Relaxed surfaces of CoNi2Sc6 (I4/mcm)

Miller indices refer to the conventional cell with roughly a = 6.3 Å, c = 16.8 Å. A slab's termination, or an adsorbate's site, needn't be the most stable one. Unless it was free, the lattice is the bulk crystal's, which may come from another functional.

A (001) slab with Co2Sc8 beyond the crystal's formula (Co6Ni8Sc32, net moment 7.4 μB), relaxed in r2SCAN:
46
Lattice="6.3835 0 0 0 6.3835 0 0 0 34.3668" pbc="T T F"
Sc 2.028 1.164 7.495
Sc 5.219 2.028 7.495
Sc 1.164 4.356 7.495
Sc 4.356 5.219 7.495
Co 0 0 8.807
Co 3.192 3.192 8.807
Sc 4.317 1.125 10.204
Sc 1.125 2.066 10.204
Sc 5.258 4.317 10.204
Sc 2.066 5.258 10.204
Ni 0 0 11.656
Ni 3.192 3.192 11.656
Sc 2.067 1.125 13.003
Sc 5.259 2.067 13.003
Sc 1.125 4.316 13.003
Sc 4.316 5.259 13.003
Ni 0 0 14.368
Ni 3.192 3.192 14.368
Sc 4.332 1.14 15.804
Sc 1.14 2.052 15.804
Sc 5.243 4.332 15.804
Sc 2.052 5.243 15.804
Co 0 0 17.183
Co 3.192 3.192 17.183
Sc 2.052 1.14 18.563
Sc 5.243 2.052 18.563
Sc 1.14 4.332 18.563
Sc 4.332 5.243 18.563
Ni 0 0 19.998
Ni 3.192 3.192 19.998
Sc 4.316 1.125 21.364
Sc 1.125 2.067 21.364
Sc 5.259 4.316 21.364
Sc 2.067 5.259 21.364
Ni 0 0 22.711
Ni 3.192 3.192 22.711
Sc 2.066 1.125 24.163
Sc 5.258 2.066 24.163
Sc 1.125 4.317 24.163
Sc 4.317 5.258 24.163
Co 0 0 25.56
Co 3.192 3.192 25.56
Sc 4.356 1.164 26.871
Sc 1.164 2.028 26.871
Sc 5.219 4.356 26.871
Sc 2.028 5.219 26.871

A (001) slab with Sc4 beyond the crystal's formula (Co4Ni8Sc28), relaxed in r2SCAN:
40
Lattice="6.3835 0 0 0 6.3835 0 0 0 31.6109" pbc="T T F"
Sc 2.085 1.106 7.494
Sc 5.277 2.085 7.494
Sc 1.106 4.298 7.494
Sc 4.298 5.277 7.494
Ni 0 0 8.826
Ni 3.192 3.192 8.826
Sc 4.322 1.131 10.226
Sc 1.131 2.061 10.226
Sc 5.253 4.322 10.226
Sc 2.061 5.253 10.226
Co 0 0 11.655
Co 3.192 3.192 11.655
Sc 2.051 1.14 12.996
Sc 5.243 2.051 12.996
Sc 1.14 4.332 12.996
Sc 4.332 5.243 12.996
Ni 0 0 14.454
Ni 3.192 3.192 14.454
Sc 4.314 1.122 15.806
Sc 1.122 2.07 15.806
Sc 5.261 4.314 15.806
Sc 2.07 5.261 15.806
Ni 0 0 17.157
Ni 3.192 3.192 17.157
Sc 2.051 1.14 18.615
Sc 5.243 2.051 18.615
Sc 1.14 4.332 18.615
Sc 4.332 5.243 18.615
Co 0 0 19.956
Co 3.192 3.192 19.956
Sc 4.322 1.13 21.385
Sc 1.13 2.061 21.385
Sc 5.253 4.322 21.385
Sc 2.061 5.253 21.385
Ni 0 0 22.785
Ni 3.192 3.192 22.785
Sc 2.085 1.106 24.117
Sc 5.277 2.085 24.117
Sc 1.106 4.298 24.117
Sc 4.298 5.277 24.117

A (001) slab with Co4Sc14 beyond the crystal's formula (Co12Ni16Sc62, net moment 0.5 μB), relaxed in r2SCAN:
90
Lattice="6.3835 0 0 0 12.7669 0 0 0 34.3668" pbc="T T F"
Sc 4.34 7.565 7.46
Sc 5.05 10.852 7.466
Sc 3.984 1.462 7.603
Sc 1.538 5.298 7.575
Sc 1.157 8.516 7.616
Sc 0.761 2.024 7.721
Sc 1.884 11.715 7.66
Co 6.105 0.007 8.842
Co 3.167 9.576 8.789
Co 2.681 3.037 8.932
Co 0.03 6.592 8.964
Sc 4.436 4.883 9.42
Sc 2.224 7.293 10.2
Sc 5.186 8.382 10.176
Sc 0.997 10.579 10.234
Sc 4.158 11.554 10.238
Sc 1.839 0.981 10.312
Sc 5.055 1.931 10.34
Sc 1.027 4.233 10.294
Ni 6.343 6.412 11.577
Ni 3.142 9.519 11.636
Ni 2.993 3.114 11.664
Ni 6.206 12.752 11.751
Sc 5.069 4.406 12.725
Sc 1.079 8.437 12.938
Sc 1.926 5.294 12.998
Sc 4.251 7.533 13.015
Sc 5.196 10.692 13.019
Sc 1.978 11.629 12.981
Sc 4.166 1.155 13.133
Sc 0.951 2.132 13.119
Ni 6.329 6.371 14.32
Ni 6.335 0.009 14.422
Ni 3.142 3.222 14.369
Ni 3.163 9.577 14.358
Sc 1.149 4.32 15.814
Sc 4.36 5.209 15.754
Sc 2.061 7.505 15.752
Sc 5.261 8.432 15.767
Sc 1.143 10.724 15.806
Sc 4.327 11.639 15.817
Sc 2.039 1.148 15.852
Sc 5.234 2.055 15.868
Co -0.001 6.367 17.148
Co 3.195 9.571 17.143
Co 6.38 0.004 17.224
Co 3.192 3.208 17.219
Sc 4.341 7.52 18.499
Sc 1.152 8.427 18.514
Sc 4.314 1.143 18.6
Sc 1.13 2.07 18.614
Sc 5.215 4.366 18.612
Sc 2.042 5.255 18.553
Sc 5.248 10.703 18.55
Sc 2.049 11.618 18.561
Ni 3.24 9.566 19.945
Ni 3.246 3.204 20.047
Ni 0.049 6.353 19.998
Ni 0.029 12.765 20.009
Sc 2.241 7.443 21.248
Sc 5.409 8.42 21.234
Sc 4.38 11.65 21.348
Sc 2.113 1.138 21.429
Sc 5.325 2.042 21.352
Sc 1.266 4.281 21.369
Sc 1.214 10.714 21.385
Sc 4.507 5.169 21.642
Ni 3.369 9.59 22.615
Ni 0.05 0.056 22.73
Ni 0.198 6.461 22.703
Ni 3.233 3.163 22.79
Sc 4.521 7.644 24.027
Sc 2.165 5.342 24.073
Sc 1.352 8.594 24.055
Sc 5.417 10.788 24.128
Sc 2.195 11.763 24.132
Sc 4.389 1.193 24.191
Sc 0.968 2.282 24.167
Sc 5.139 4.692 24.946
Co 3.161 2.983 25.403
Co 0.51 6.538 25.435
Co 3.47 9.569 25.525
Co 0.025 12.766 25.577
Sc 2.431 7.551 26.646
Sc 1.308 10.628 26.707
Sc 2.035 1.059 26.751
Sc 1.654 4.277 26.792
Sc 5.592 8.113 26.764
Sc 5.236 2.01 26.907
Sc 4.525 11.49 26.9

A (001) slab with Co beyond the crystal's formula (Co6Ni10Sc30, net moment 2.2 μB), relaxed in r2SCAN:
46
Lattice="6.3835 0 0 0 6.3835 0 0 0 34.3668" pbc="T T F"
Sc 1.869 1.186 7.55
Sc 4.378 5.06 7.55
Sc 1.134 4.326 7.721
Ni 5.764 2.572 8.239
Co 0.141 0.004 8.941
Co 3.196 3.332 8.941
Sc 4.447 1.256 9.915
Sc 1.205 2.196 10.208
Sc 5.388 4.396 10.208
Sc 2.238 5.43 10.269
Ni 0.024 0.028 11.65
Ni 3.22 3.216 11.65
Sc 5.194 2.003 12.938
Sc 2.023 1.112 13.014
Sc 1.102 4.294 13.005
Sc 4.304 5.215 13.014
Ni 3.187 3.174 14.367
Ni 6.366 6.379 14.367
Sc 4.334 1.142 15.8
Sc 1.135 2.053 15.808
Sc 5.245 4.327 15.808
Sc 2.053 5.245 15.801
Co 6.382 0.002 17.183
Co 3.193 3.19 17.183
Sc 2.056 1.139 18.558
Sc 5.241 2.05 18.567
Sc 1.138 4.33 18.566
Sc 4.33 5.248 18.558
Ni 0.005 0.018 20
Ni 3.209 3.196 20
Sc 4.381 1.189 21.428
Sc 1.168 2.08 21.353
Sc 5.272 4.36 21.353
Sc 2.089 5.281 21.361
Ni 3.168 3.164 22.717
Ni 6.355 6.36 22.717
Sc 0.954 4.146 24.098
Sc 1.987 0.996 24.158
Sc 4.187 5.179 24.158
Sc 5.128 1.936 24.452
Co 3.051 3.188 25.425
Co 6.38 6.243 25.425
Ni 3.811 0.619 26.127
Sc 2.057 5.249 26.646
Sc 1.323 2.006 26.817
Sc 5.198 4.515 26.817

A (001) slab with Ni4Sc12 beyond the crystal's formula (Co4Ni12Sc36), relaxed in r2SCAN:
52
Lattice="6.3835 0 0 0 6.3835 0 0 0 37.2105" pbc="T T F"
Sc 2.086 1.106 7.525
Sc 5.278 2.086 7.525
Sc 1.106 4.298 7.525
Sc 4.298 5.278 7.525
Ni 0 0 8.881
Ni 3.192 3.192 8.881
Sc 4.3 1.108 10.219
Sc 1.108 2.084 10.219
Sc 5.276 4.3 10.219
Sc 2.084 5.276 10.219
Ni 0 0 11.632
Ni 3.192 3.192 11.632
Sc 2.049 1.142 13.037
Sc 5.241 2.049 13.037
Sc 1.142 4.334 13.037
Sc 4.334 5.241 13.037
Co 0 0 14.439
Co 3.192 3.192 14.439
Sc 4.33 1.139 15.801
Sc 1.139 2.053 15.801
Sc 5.245 4.33 15.801
Sc 2.053 5.245 15.801
Ni 0 0 17.251
Ni 3.192 3.192 17.251
Sc 2.07 1.122 18.605
Sc 5.262 2.07 18.605
Sc 1.122 4.313 18.605
Sc 4.313 5.262 18.605
Ni 0 0 19.96
Ni 3.192 3.192 19.96
Sc 4.33 1.139 21.409
Sc 1.139 2.053 21.409
Sc 5.245 4.33 21.409
Sc 2.053 5.245 21.409
Co 0 0 22.772
Co 3.192 3.192 22.772
Sc 2.05 1.142 24.174
Sc 5.241 2.05 24.174
Sc 1.142 4.334 24.174
Sc 4.334 5.241 24.174
Ni 0 0 25.578
Ni 3.192 3.192 25.578
Sc 4.299 1.108 26.992
Sc 1.108 2.084 26.992
Sc 5.276 4.299 26.992
Sc 2.084 5.276 26.992
Ni 0 0 28.33
Ni 3.192 3.192 28.33
Sc 2.086 1.106 29.686
Sc 5.278 2.086 29.686
Sc 1.106 4.298 29.686
Sc 4.298 5.278 29.686

A (001) slab with Ni2Sc2 beyond the crystal's formula (Co4Ni10Sc26), relaxed in r2SCAN:
40
Lattice="6.3835 0 0 0 6.3835 0 0 0 31.6109" pbc="T T F"
Sc 2.126 1.343 7.564
Sc 4.534 5.318 7.564
Sc 5.39 2.198 7.705
Ni 0.7 3.891 8.281
Ni 6.368 0.045 8.885
Ni 3.237 3.176 8.885
Sc 2.016 5.208 10.036
Sc 4.237 1.045 10.283
Sc 1.098 2.055 10.252
Sc 5.247 4.289 10.252
Co 6.378 0.015 11.661
Co 3.206 3.186 11.661
Sc 1.182 4.374 12.95
Sc 2.062 1.161 13.004
Sc 5.258 2.067 13.01
Sc 4.353 5.254 13.004
Ni 0.008 0.004 14.453
Ni 3.196 3.2 14.453
Sc 4.32 1.128 15.817
Sc 1.123 2.071 15.805
Sc 5.263 4.314 15.805
Sc 2.066 5.257 15.793
Ni 3.189 3.185 17.157
Ni 6.377 6.381 17.157
Sc 2.033 1.132 18.606
Sc 1.127 4.319 18.6
Sc 4.323 5.224 18.606
Sc 5.203 2.011 18.66
Co 3.179 3.199 19.949
Co 0.008 6.37 19.949
Sc 2.149 5.34 21.327
Sc 1.138 2.096 21.358
Sc 5.287 4.33 21.358
Sc 4.369 1.178 21.574
Ni 3.148 3.209 22.725
Ni 0.018 6.34 22.725
Ni 5.686 2.494 23.329
Sc 0.996 4.187 23.905
Sc 1.851 1.067 24.046
Sc 4.259 5.043 24.046
